Relaxed structures from a DFT study of one added water molecule (whole or as two hydroxyls) in amorphous InGaZnO4 of low density (4.75 g/cm³)

They can include metastable forms and reference structures, such as a clean host or a free molecule. Learned potentials proposed many of the starting structures, and made any amorphous part.

A periodic cell (24 Ga, 2 H, 24 In, 97 O and 24 Zn atoms), relaxed in r2SCAN:
171
Lattice="13.9141 0 0 0 13.9141 0 0 0 13.9141" pbc="T T T"
Zn 7.734 13.767 0.115
O 3.562 5.92 0.244
O 11.03 8.82 0.226
O 6.268 9 0.16
Zn 4.757 1.424 0.334
Zn 2.253 9.895 0.359
O 6.743 1.568 0.506
In 7.301 7.166 0.546
In 11.073 10.949 0.615
O 6.645 12.296 0.574
O 4.048 13.566 0.606
In 13.259 8.457 0.811
O 0.319 5.648 0.871
O 1.42 8.288 0.962
O 8.955 10.716 0.989
O 13.049 10.506 1.242
O 11.402 4.068 1.341
Zn 9.467 4.771 1.324
Zn 2.114 6.512 1.427
O 4.764 3.205 1.531
Ga 5.2 12.609 1.65
O 11.664 0.625 1.681
O 9.044 6.62 1.695
Zn 5.436 9.067 1.879
Zn 6.61 2.745 2.043
Zn 10.399 7.953 1.954
Zn 12.756 5.421 2.069
O 2.128 10.929 2.171
O 12.252 7.39 2.337
O 7.964 4.217 2.474
O 6.333 7.345 2.456
O 10.738 11.871 2.579
In 11.602 2.417 2.698
O 5.04 10.949 2.701
Ga 9.151 10.895 2.8
O 3.903 8.517 2.92
In 0.207 11.212 2.86
Zn 4.029 4.087 3.05
O 2.833 5.686 3.092
Ga 11.672 13.328 3.085
Zn 7.686 6.116 3.179
O 9.756 9.233 3.281
O 5.666 13.417 3.286
Ga 3.315 10.197 3.358
O 13.463 2.433 3.584
O 13.436 13.006 3.565
O 6.958 2.077 3.858
O 10.051 2.951 3.986
O 12.583 5.208 3.979
In 4.752 6.94 3.979
O 7.97 11.503 4.041
Ga 6.158 11.789 4.029
Ga 8.267 3.362 4.094
O 5.6 5.045 4.189
Zn 12.665 7.139 4.317
O 11.364 0.605 4.441
O 3.872 2.818 4.561
O 0.743 7.375 4.617
In 5.287 1.225 4.721
Ga 1.844 5.89 4.676
O 13.8 10.25 4.68
O 8.576 6.665 4.751
Ga 13.325 3.806 4.856
In 13.498 0.785 5.073
In 9.591 8.367 5.127
O 2.695 10.047 5.06
O 1.111 4.344 5.313
Ga 1.129 9.035 5.305
O 11.538 7.959 5.643
O 5.567 11.047 5.592
O 8.162 4.118 5.734
O 3.404 6.183 5.662
O 1.455 1.08 5.82
In 10.609 2.047 5.789
Zn 2.2 2.797 5.801
O 5.841 7.471 5.83
O 4.372 13.661 5.804
In 4.674 4.33 5.972
Zn 8.508 11.451 5.983
O 12.524 2.681 6.112
Zn 13.609 11.556 6.112
H 11.766 13.122 6.227
In 7.393 6.058 6.314
O 8.293 9.496 6.326
O 12.698 13.234 6.496
In 6.133 9.336 6.722
O 5.694 2.045 6.794
O 10.039 12.275 6.793
Ga 5.452 12.541 6.789
Zn 2.666 13.88 6.792
O 9.051 1.475 6.921
O 1.493 12.225 6.892
O 7.253 12.768 6.869
O 1.32 8.99 7.13
In 7.481 2.908 7.242
Zn 3.97 7.206 7.161
O 3.308 3.462 7.303
Zn 12.031 8.698 7.272
In 2.855 10.539 7.295
O 6.079 4.846 7.487
O 4.234 9.055 7.529
O 12.89 10.495 7.587
H 1.209 12.19 7.833
O 8.591 6.79 7.917
O 4.216 11.978 8.006
In 8.82 13.613 7.997
Ga 4.353 2.23 8.154
Zn 8.61 8.759 8.283
In 11.203 11.461 8.358
O 3.454 0.7 8.525
O 10.413 9.343 8.457
O 8.606 3.715 8.739
O 6.872 9.498 8.717
Ga 0.474 9.369 8.752
O 4.012 6.607 8.957
O 12.902 8.268 9.036
Ga 8.598 5.512 9.223
O 1.489 10.93 9.164
O 10.012 12.757 9.509
O 7.903 0.736 9.617
O 5.223 2.981 9.632
In 5.236 5.149 9.643
O 6.193 12.234 9.753
In 4.245 13.184 9.793
Zn 3.586 8.187 9.879
O 1.582 8.468 10.047
Ga 11.525 9.048 9.985
Ga 5.896 10.418 9.959
Zn 8.24 2.526 10.13
O 4.079 10.048 10.221
O 7.106 5.737 10.302
O 11.704 10.801 10.418
O 9.726 5.22 10.658
Ga 2.383 10.722 10.778
Ga 7.122 13.443 10.789
O 5.52 0.422 11.207
O 10.875 7.884 11.191
Ga 5.515 2.272 11.332
Zn 11.255 6.049 11.314
O 3.033 12.421 11.296
In 10.116 11.875 11.373
O 4.456 5.117 11.624
O 7.273 2.982 11.709
O 6.285 10.157 11.749
Ga 1.036 8.266 11.781
O 1.528 6.411 12.049
O 3.943 8.024 11.964
In 8.108 5.263 12.086
O 8.145 12.67 12.094
O 9.287 10.137 12.208
O 1.588 9.965 12.307
Ga 3.349 6.347 12.381
O 12.347 5.103 12.519
Ga 9.933 8.49 12.65
O 4.433 2.56 12.745
O 13.385 7.788 12.697
Ga 4.924 9.364 12.697
O 11.988 2.164 12.79
O 8.622 7.24 12.84
Ga 13.909 5.984 13.038
Zn 3.703 12.423 13.045
O 11.211 12.432 13.08
In 7.577 10.801 13.288
Zn 8.206 2.479 13.382
Ga 11.377 3.726 13.355
O 9.483 4.058 13.371
In 11.204 0.506 13.585
O 9.232 0.926 13.73
In 4.894 4.389 13.657
O 6.782 5.279 13.721
O 3.989 10.599 13.718

A periodic cell (24 Ga, 2 H, 24 In, 97 O and 24 Zn atoms), relaxed in HSE06:
171
Lattice="13.9141 0 0 0 13.9141 0 0 0 13.9141" pbc="T T T"
Zn 7.73 13.767 0.105
O 3.547 5.89 0.24
O 11.024 8.842 0.221
O 6.268 8.992 0.167
Zn 4.761 1.438 0.344
Zn 2.242 9.88 0.364
O 6.759 1.572 0.518
In 7.296 7.161 0.538
In 11.083 10.958 0.613
O 6.643 12.291 0.569
O 4.061 13.568 0.611
In 13.259 8.465 0.819
O 0.313 5.611 0.864
O 1.408 8.272 0.969
O 8.964 10.753 0.977
O 11.399 4.059 1.335
Zn 9.465 4.775 1.311
O 13.048 10.503 1.256
Zn 2.096 6.48 1.424
O 4.772 3.22 1.528
O 11.606 0.649 1.672
O 9.044 6.626 1.679
Ga 5.213 12.619 1.657
Zn 10.4 7.966 1.944
Zn 5.461 9.068 1.902
Zn 6.61 2.751 2.054
Zn 12.751 5.42 2.071
O 2.124 10.914 2.183
O 12.253 7.391 2.326
O 6.341 7.334 2.45
O 7.98 4.216 2.483
O 10.752 11.875 2.572
In 11.6 2.425 2.697
O 5.045 10.96 2.71
Ga 9.159 10.911 2.787
In 0.211 11.229 2.858
O 3.936 8.527 2.957
Zn 4.021 4.09 3.055
O 2.819 5.689 3.106
Ga 11.675 13.342 3.063
Zn 7.713 6.13 3.173
O 9.735 9.241 3.27
O 5.675 13.422 3.291
Ga 3.323 10.201 3.366
O 13.45 13.041 3.495
O 13.449 2.445 3.58
O 6.958 2.078 3.869
O 10.055 2.922 3.993
O 12.582 5.21 3.984
In 4.763 6.942 3.993
O 7.982 11.518 4.032
Ga 6.171 11.8 4.03
Ga 8.278 3.352 4.094
O 5.574 5.05 4.194
Zn 12.661 7.138 4.326
O 11.382 0.598 4.434
O 3.886 2.817 4.569
O 0.743 7.387 4.644
In 5.294 1.237 4.738
Ga 1.846 5.902 4.691
O 13.819 10.283 4.679
O 8.572 6.678 4.762
Ga 13.324 3.813 4.861
In 13.517 0.786 5.038
In 9.578 8.381 5.112
O 2.693 10.065 5.062
O 1.107 4.353 5.312
Ga 1.133 9.055 5.303
O 11.516 7.98 5.632
O 5.606 11.06 5.598
O 8.154 4.125 5.721
O 3.409 6.19 5.668
O 1.464 1.075 5.792
In 10.632 2.022 5.783
Zn 2.199 2.8 5.798
O 5.859 7.477 5.827
O 4.396 13.67 5.811
In 4.669 4.341 5.974
Zn 8.507 11.466 5.989
O 12.525 2.683 6.105
Zn 13.623 11.553 6.152
H 11.798 13.131 6.216
In 7.392 6.059 6.313
O 8.297 9.5 6.322
O 12.732 13.252 6.457
In 6.137 9.34 6.715
O 5.714 2.044 6.81
O 10.046 12.281 6.812
Ga 5.462 12.544 6.799
Zn 2.669 13.879 6.789
O 9.079 1.483 6.928
O 1.505 12.221 6.932
O 7.261 12.774 6.902
O 1.308 9.02 7.129
In 7.498 2.91 7.22
Zn 3.981 7.211 7.173
O 3.319 3.457 7.293
Zn 12.008 8.707 7.273
In 2.859 10.538 7.309
O 6.075 4.852 7.471
O 4.238 9.067 7.487
O 12.856 10.504 7.597
O 8.573 6.776 7.922
H 1.23 12.178 7.871
O 4.21 11.988 8.002
In 8.842 13.621 7.998
Ga 4.361 2.237 8.154
Zn 8.594 8.745 8.281
In 11.178 11.446 8.377
O 3.466 0.707 8.526
O 10.396 9.337 8.474
O 8.585 3.704 8.737
O 6.858 9.503 8.709
Ga 0.476 9.347 8.762
O 4.031 6.612 8.966
O 12.888 8.271 9.03
Ga 8.58 5.495 9.219
O 1.482 10.904 9.182
O 10.012 12.75 9.521
O 7.917 0.714 9.616
O 5.2 2.999 9.638
In 5.231 5.15 9.656
O 6.158 12.219 9.774
In 4.235 13.19 9.792
Zn 3.555 8.161 9.919
O 1.554 8.422 10.049
Ga 11.516 9.042 9.987
Ga 5.88 10.403 9.965
Zn 8.257 2.502 10.128
O 4.064 10.029 10.217
O 7.1 5.724 10.306
O 11.683 10.791 10.427
O 9.714 5.222 10.649
Ga 2.384 10.727 10.788
Ga 7.114 13.43 10.775
O 5.525 0.433 11.177
O 10.894 7.88 11.207
Ga 5.518 2.275 11.323
Zn 11.261 6.035 11.28
O 3.037 12.421 11.295
In 10.109 11.87 11.38
O 4.443 5.117 11.626
O 7.275 2.977 11.692
Ga 1.024 8.255 11.788
O 6.276 10.137 11.754
O 3.935 8.01 11.989
In 8.112 5.273 12.082
O 1.517 6.402 12.055
O 8.128 12.644 12.074
O 9.276 10.131 12.201
O 1.579 9.952 12.298
Ga 3.333 6.332 12.388
O 12.347 5.093 12.503
Ga 9.932 8.492 12.647
O 4.453 2.565 12.745
O 13.39 7.778 12.724
Ga 4.923 9.351 12.71
O 11.988 2.159 12.792
O 8.624 7.24 12.843
Ga 13.902 5.97 13.041
Zn 3.69 12.417 13.059
O 11.21 12.435 13.078
Ga 11.381 3.723 13.348
In 7.575 10.803 13.277
Zn 8.207 2.473 13.361
O 9.486 4.058 13.362
In 11.199 0.508 13.572
O 9.228 0.905 13.64
In 4.895 4.39 13.651
O 6.774 5.29 13.7
O 3.972 10.586 13.707

A periodic cell (24 Ga, 24 In, 96 O and 24 Zn atoms), relaxed in r2SCAN:
168
Lattice="13.9141 0 0 0 13.9141 0 0 0 13.9141" pbc="T T T"
O 6.276 9.008 0.112
Zn 7.728 13.758 0.09
O 11.04 8.811 0.231
Zn 4.767 1.414 0.35
O 3.63 5.885 0.266
Zn 2.285 9.851 0.311
O 6.759 1.555 0.503
In 7.322 7.197 0.532
O 6.632 12.291 0.586
O 4.04 13.562 0.606
In 11.074 10.938 0.65
In 13.259 8.449 0.775
O 0.342 5.598 0.903
O 1.424 8.257 0.906
O 8.964 10.771 1.011
Zn 9.404 4.804 1.246
O 13.068 10.504 1.189
O 11.36 4.192 1.331
Zn 2.154 6.503 1.406
O 4.825 3.187 1.553
O 9.022 6.624 1.699
Ga 5.182 12.593 1.652
Zn 5.434 9.044 1.819
O 11.419 0.612 1.92
Zn 10.395 7.939 1.962
Zn 6.657 2.69 2.073
Zn 12.772 5.467 2.091
O 2.158 10.908 2.107
O 12.259 7.406 2.334
O 6.328 7.33 2.431
O 8.048 4.142 2.503
In 11.569 2.544 2.587
O 5.027 10.909 2.68
O 10.771 11.816 2.663
O 3.87 8.449 2.77
Ga 9.139 10.896 2.828
In 0.24 11.193 2.804
Zn 4.059 4.08 3.043
O 2.846 5.656 3.074
Zn 7.631 6.041 3.172
O 9.715 9.217 3.267
Ga 3.305 10.119 3.294
Ga 11.664 13.264 3.26
O 5.619 13.396 3.294
O 13.524 13.049 3.413
O 13.411 2.475 3.488
O 6.975 2.041 3.887
In 4.725 6.952 3.943
O 10.065 2.593 4.016
O 12.476 5.177 3.981
O 7.92 11.494 4.037
Ga 6.107 11.765 4.028
Ga 8.353 3.261 4.115
O 5.629 5.08 4.177
Zn 12.6 7.125 4.334
O 3.884 2.833 4.566
Ga 1.84 5.834 4.642
O 0.692 7.272 4.583
O 13.838 10.17 4.563
In 5.291 1.216 4.745
O 8.509 6.709 4.714
In 13.675 0.819 4.811
O 11.649 0.173 4.91
Ga 13.27 3.803 4.854
O 2.774 9.786 4.993
In 9.534 8.394 5.131
Ga 1.141 8.936 5.191
O 1.076 4.303 5.268
O 3.382 6.155 5.643
O 11.48 7.962 5.637
O 5.467 11.045 5.583
O 8.203 4.149 5.68
O 1.431 1.129 5.846
In 10.703 1.784 5.845
Zn 2.217 2.827 5.838
O 5.759 7.489 5.842
O 4.294 13.705 5.804
In 4.694 4.337 5.957
Zn 8.379 11.471 5.993
O 12.56 2.614 6.071
Zn 13.864 11.393 6.162
In 7.369 6.084 6.28
O 8.195 9.507 6.309
O 1.596 12.176 6.483
In 6.002 9.357 6.741
O 5.723 2.065 6.789
O 9.809 12.383 6.828
Ga 5.325 12.55 6.772
O 7.106 12.828 6.818
Zn 2.562 13.802 6.793
O 9.049 1.497 6.95
O 1.107 9.08 7.03
Zn 3.964 7.209 7.125
Zn 12.023 8.937 7.137
In 7.519 2.962 7.2
In 2.729 10.607 7.248
O 12.458 10.827 7.188
O 3.332 3.482 7.308
O 6.114 4.838 7.459
O 4.08 9.072 7.582
O 8.57 6.813 7.883
In 8.615 13.66 8.017
Ga 4.366 2.217 8.128
O 4.182 11.94 8.053
Zn 8.549 8.774 8.24
In 10.943 11.533 8.342
O 10.334 9.389 8.449
O 3.432 0.706 8.493
O 8.615 3.749 8.741
O 6.804 9.503 8.694
Ga 0.66 9.091 8.821
O 4.104 6.604 8.916
O 12.865 8.468 8.906
Ga 8.631 5.551 9.199
O 1.532 10.704 9.187
O 7.757 0.802 9.633
O 5.212 2.968 9.628
In 5.275 5.129 9.632
O 9.81 12.813 9.567
O 6.179 12.269 9.76
In 4.219 13.215 9.78
Zn 3.656 8.169 9.861
Ga 11.496 9.151 9.93
O 1.624 8.092 10.023
Ga 5.908 10.457 9.959
Zn 8.14 2.586 10.11
O 7.137 5.751 10.286
O 4.126 10.012 10.374
O 11.629 10.911 10.357
O 9.768 5.306 10.637
Ga 2.417 10.733 10.798
Ga 7.08 13.47 10.828
O 10.958 7.964 11.18
O 5.455 0.42 11.254
Ga 5.462 2.278 11.342
Zn 11.303 6.12 11.315
O 3.002 12.439 11.284
In 10.089 11.945 11.416
O 4.539 5.08 11.632
O 7.219 3.007 11.719
O 6.365 10.133 11.718
Ga 1.108 8.14 11.79
O 3.956 7.963 11.966
In 8.14 5.294 12.061
O 1.578 6.298 12.118
O 8.095 12.689 12.131
O 1.594 9.871 12.237
O 9.319 10.179 12.251
Ga 3.408 6.281 12.397
O 12.364 5.07 12.482
Ga 9.965 8.521 12.63
Ga 4.926 9.375 12.586
O 13.421 7.705 12.682
O 4.412 2.564 12.78
O 8.666 7.258 12.828
Zn 3.712 12.448 13.027
Ga 0.019 5.91 13.068
O 11.212 12.449 13.136
O 12.126 2.146 13.167
Zn 8.191 2.475 13.347
O 9.501 4.038 13.316
In 7.572 10.793 13.312
Ga 11.388 3.743 13.362
O 9.229 0.924 13.641
O 3.983 10.595 13.626
In 4.978 4.368 13.683
O 6.862 5.274 13.74
In 11.19 0.48 13.762

A periodic cell (24 Ga, 2 H, 24 In, 97 O and 24 Zn atoms), relaxed in r2SCAN:
171
Lattice="13.9141 0 0 0 13.9141 0 0 0 13.9141" pbc="T T T"
O 11.999 2.177 0.05
O 6.242 8.956 0.096
O 3.595 5.8 0.231
O 11.05 8.729 0.219
Zn 4.806 1.374 0.341
Zn 2.281 9.831 0.293
O 6.821 1.492 0.497
In 7.294 7.155 0.518
O 6.627 12.234 0.506
In 11.081 10.848 0.642
O 4.07 13.528 0.592
In 13.278 8.395 0.772
O 0.324 5.606 0.916
O 1.449 8.217 0.863
O 8.97 10.771 0.99
O 13.092 10.456 1.141
Zn 9.351 4.801 1.281
O 11.295 4.357 1.421
Zn 2.163 6.47 1.395
O 4.854 3.135 1.526
Ga 5.22 12.549 1.624
O 8.964 6.617 1.706
Zn 5.402 8.994 1.803
Zn 10.393 7.869 1.948
O 11.106 0.451 2.026
Zn 6.673 2.625 2.074
Zn 12.769 5.491 2.136
O 2.145 10.877 2.094
In 11.599 2.45 2.336
O 6.273 7.275 2.41
O 12.268 7.433 2.37
O 8.008 4.104 2.5
O 5.03 10.87 2.658
O 10.826 11.631 2.721
O 3.842 8.42 2.772
Ga 9.135 10.824 2.814
In 0.219 11.168 2.775
Zn 4.082 4.041 3.011
O 2.864 5.621 3.056
Zn 7.557 5.986 3.177
O 9.633 9.121 3.232
Ga 3.3 10.102 3.28
O 13.483 13.033 3.328
Ga 11.602 13.151 3.318
O 5.653 13.346 3.267
O 13.36 2.42 3.396
O 7.024 1.975 3.88
O 10.134 2.588 3.909
In 4.698 6.913 3.939
O 12.525 5.203 4.024
O 7.927 11.441 4.027
Ga 6.116 11.713 4.012
Ga 8.41 3.207 4.082
O 5.629 5.045 4.158
Zn 12.623 7.133 4.36
O 3.92 2.778 4.525
Ga 1.836 5.782 4.62
O 0.721 7.25 4.579
O 13.843 10.151 4.551
In 13.659 0.785 4.749
In 5.326 1.164 4.721
O 8.484 6.639 4.7
Ga 13.261 3.744 4.774
O 11.664 0.047 4.971
O 2.783 9.777 4.987
In 9.506 8.324 5.101
O 1.088 4.222 5.181
Ga 1.155 8.917 5.178
O 3.373 6.096 5.634
O 11.457 7.948 5.633
O 5.483 10.993 5.571
O 1.454 1.06 5.739
In 10.722 1.747 5.736
O 8.223 4.083 5.656
Zn 2.233 2.761 5.764
O 5.75 7.427 5.842
O 4.322 13.649 5.776
In 4.7 4.281 5.932
O 12.598 2.536 5.999
Zn 8.378 11.399 5.987
Zn 13.872 11.357 6.154
In 7.375 6.016 6.279
O 8.189 9.438 6.301
O 1.603 12.139 6.48
In 5.997 9.298 6.73
Zn 2.576 13.765 6.737
O 5.736 2.012 6.767
O 9.827 12.279 6.826
Ga 5.351 12.503 6.758
O 7.133 12.779 6.807
O 9.091 1.438 6.887
O 1.108 9.058 7.019
Zn 3.971 7.145 7.117
Zn 11.981 8.929 7.121
In 7.547 2.883 7.164
In 2.749 10.571 7.219
O 3.325 3.412 7.26
O 12.53 10.774 7.266
O 6.111 4.779 7.442
O 4.072 9.013 7.579
O 8.589 6.742 7.874
O 4.202 11.884 8.029
In 8.671 13.614 7.977
Ga 4.371 2.167 8.097
Zn 8.552 8.703 8.223
O 10.336 9.34 8.447
In 10.973 11.49 8.357
O 3.438 0.651 8.455
O 8.618 3.674 8.718
O 6.804 9.429 8.678
Ga 0.654 9.113 8.803
O 4.077 6.538 8.914
O 12.865 8.415 8.899
Ga 8.652 5.474 9.191
O 1.549 10.69 9.184
H 13.034 6.892 9.296
O 7.771 0.739 9.58
O 5.196 2.918 9.604
In 5.292 5.082 9.614
O 9.861 12.791 9.565
O 12.978 5.957 9.671
O 6.171 12.193 9.736
In 4.227 13.167 9.748
Zn 3.617 8.116 9.837
H 13.874 5.722 9.943
Ga 11.46 9.086 9.95
Ga 5.909 10.383 9.942
O 1.566 8.037 9.994
Zn 8.152 2.519 10.1
O 7.153 5.697 10.269
O 4.12 9.947 10.376
O 11.639 10.841 10.366
O 9.785 5.231 10.631
Ga 2.425 10.705 10.8
Ga 7.095 13.402 10.768
Zn 11.49 5.947 11.028
O 10.974 7.837 11.15
O 5.481 0.365 11.216
Ga 5.475 2.224 11.311
O 3.022 12.407 11.269
In 10.09 11.884 11.413
O 4.526 5.03 11.603
O 7.216 2.964 11.688
O 6.372 10.016 11.689
Ga 1.114 8.097 11.79
In 8.179 5.272 12.05
O 3.87 7.914 11.964
O 1.536 6.209 12.053
O 8.073 12.554 12.058
O 1.577 9.839 12.214
O 9.36 10.093 12.249
Ga 3.37 6.205 12.367
O 12.394 4.943 12.479
Ga 4.897 9.314 12.549
Ga 10.004 8.411 12.599
O 13.43 7.659 12.682
O 4.438 2.504 12.761
O 8.642 7.224 12.82
Zn 3.749 12.419 13.008
Ga -0.001 5.86 13.071
O 11.219 12.386 13.14
O 9.201 0.836 13.274
Zn 8.193 2.451 13.323
O 9.49 3.99 13.346
In 7.582 10.69 13.28
Ga 11.37 3.819 13.502
In 4.989 4.321 13.648
O 3.976 10.556 13.583
O 6.862 5.231 13.71
In 11.06 0.365 13.868
Zn 7.709 13.696 13.854

A periodic cell (24 Ga, 2 H, 24 In, 97 O and 24 Zn atoms), relaxed in HSE06:
171
Lattice="13.9141 0 0 0 13.9141 0 0 0 13.9141" pbc="T T T"
O 12.013 2.17 0.013
O 6.26 8.956 0.111
O 3.577 5.776 0.228
O 11.042 8.761 0.212
Zn 4.798 1.385 0.342
Zn 2.266 9.807 0.301
O 6.819 1.496 0.499
In 7.293 7.146 0.512
O 6.629 12.23 0.509
In 11.091 10.867 0.643
O 4.076 13.524 0.594
In 13.27 8.405 0.78
O 0.312 5.562 0.906
O 1.426 8.2 0.888
O 8.983 10.805 0.979
O 13.088 10.456 1.164
Zn 9.36 4.796 1.275
O 11.298 4.324 1.413
Zn 2.134 6.429 1.393
O 4.851 3.15 1.521
Ga 5.23 12.56 1.631
O 8.97 6.615 1.688
Zn 5.444 9.001 1.835
Zn 10.385 7.89 1.935
O 11.15 0.455 2.002
Zn 6.667 2.631 2.074
Zn 12.754 5.487 2.131
O 2.144 10.864 2.1
In 11.61 2.442 2.334
O 6.288 7.263 2.404
O 12.26 7.427 2.352
O 8.019 4.101 2.502
O 5.04 10.885 2.668
O 10.83 11.651 2.712
O 3.885 8.433 2.81
Ga 9.142 10.846 2.803
In 0.232 11.174 2.779
Zn 4.073 4.042 3.018
O 2.851 5.625 3.071
Zn 7.588 5.996 3.172
O 9.616 9.138 3.221
Ga 3.312 10.108 3.283
O 13.502 13.038 3.321
Ga 11.625 13.16 3.303
O 5.658 13.356 3.27
O 13.357 2.432 3.402
O 7.019 1.977 3.882
O 10.136 2.564 3.902
In 4.713 6.912 3.949
O 12.528 5.207 4.025
O 7.941 11.463 4.021
Ga 6.13 11.731 4.014
Ga 8.416 3.194 4.074
O 5.608 5.047 4.165
Zn 12.62 7.134 4.363
O 3.927 2.781 4.538
Ga 1.838 5.797 4.637
O 0.721 7.263 4.607
O 13.853 10.169 4.55
In 13.672 0.797 4.729
In 5.327 1.18 4.737
O 8.486 6.647 4.712
Ga 13.262 3.757 4.784
O 11.688 0.065 4.949
O 2.769 9.812 4.98
In 9.494 8.338 5.082
O 1.084 4.237 5.191
Ga 1.161 8.936 5.183
O 8.225 4.081 5.64
O 3.379 6.108 5.641
O 11.437 7.972 5.615
O 5.53 11.012 5.58
O 1.452 1.06 5.728
In 10.736 1.745 5.729
Zn 2.226 2.767 5.771
O 5.769 7.436 5.839
O 4.347 13.659 5.782
In 4.691 4.296 5.936
O 12.591 2.551 5.998
Zn 8.379 11.416 5.995
Zn 13.873 11.349 6.172
In 7.376 6.014 6.278
O 8.199 9.442 6.296
O 1.598 12.137 6.521
In 6.008 9.305 6.723
Zn 2.582 13.763 6.734
O 5.753 2.011 6.782
O 9.839 12.275 6.848
Ga 5.368 12.512 6.77
O 9.117 1.444 6.889
O 7.148 12.783 6.851
O 1.116 9.068 7.024
In 7.56 2.883 7.141
Zn 3.983 7.164 7.125
Zn 11.957 8.927 7.128
In 2.749 10.58 7.244
O 3.335 3.41 7.256
O 12.522 10.768 7.279
O 6.109 4.784 7.422
O 4.085 9.039 7.532
O 8.569 6.729 7.881
O 4.195 11.911 8.024
In 8.707 13.622 7.982
Ga 4.38 2.172 8.1
Zn 8.546 8.695 8.22
In 10.984 11.488 8.372
O 3.449 0.66 8.465
O 10.331 9.34 8.46
O 8.595 3.664 8.711
O 6.799 9.44 8.673
Ga 0.651 9.1 8.801
O 4.092 6.545 8.917
O 12.862 8.404 8.899
Ga 8.628 5.456 9.188
H 12.996 6.87 9.248
O 1.542 10.669 9.198
O 7.793 0.709 9.583
O 5.182 2.937 9.609
In 5.28 5.083 9.626
O 12.914 5.929 9.594
O 9.904 12.803 9.573
H 13.803 5.638 9.818
O 6.134 12.176 9.767
In 4.211 13.168 9.754
Zn 3.601 8.083 9.887
Ga 11.458 9.077 9.949
O 1.548 8.025 10.003
Ga 5.895 10.366 9.951
Zn 8.167 2.492 10.092
O 7.139 5.679 10.275
O 4.107 9.926 10.361
O 11.632 10.826 10.375
O 9.761 5.225 10.625
Ga 2.425 10.69 10.806
Ga 7.081 13.39 10.761
Zn 11.472 5.934 11.01
O 5.48 0.376 11.188
O 10.977 7.835 11.157
Ga 5.477 2.227 11.303
O 3.019 12.392 11.27
In 10.094 11.882 11.412
O 4.501 5.03 11.602
O 7.222 2.946 11.674
O 6.358 10.015 11.703
Ga 1.082 8.089 11.79
In 8.178 5.282 12.048
O 3.896 7.899 11.985
O 1.526 6.217 12.067
O 8.075 12.56 12.052
O 1.571 9.818 12.214
O 9.344 10.096 12.232
Ga 3.355 6.201 12.376
O 12.386 4.937 12.466
Ga 9.998 8.422 12.594
Ga 4.909 9.299 12.582
O 13.42 7.65 12.706
O 4.448 2.511 12.755
O 8.646 7.225 12.823
Zn 3.724 12.398 13.025
Ga 13.901 5.848 13.071
O 11.223 12.39 13.135
O 9.215 0.831 13.309
Zn 8.196 2.438 13.306
O 9.491 3.991 13.339
In 7.586 10.705 13.272
Ga 11.37 3.805 13.487
In 4.979 4.323 13.642
O 3.961 10.534 13.587
O 6.844 5.244 13.682
In 11.081 0.369 13.85
Zn 7.714 13.699 13.873
